Relaxed crystal structures

MnNi5 (Cmmm), relaxed in revTPSS:
{"group": "Cmmm", "cell": {"a": 3.489, "b": 10.477, "c": 3.503}, "sites": [["Mn", "2a", 0, 0, 0], ["Ni", "2c", 0.5, 0, 0.5], ["Ni", "4i", 0, 0.3332, 0], ["Ni", "4j", 0, 0.1693, 0.5]]}
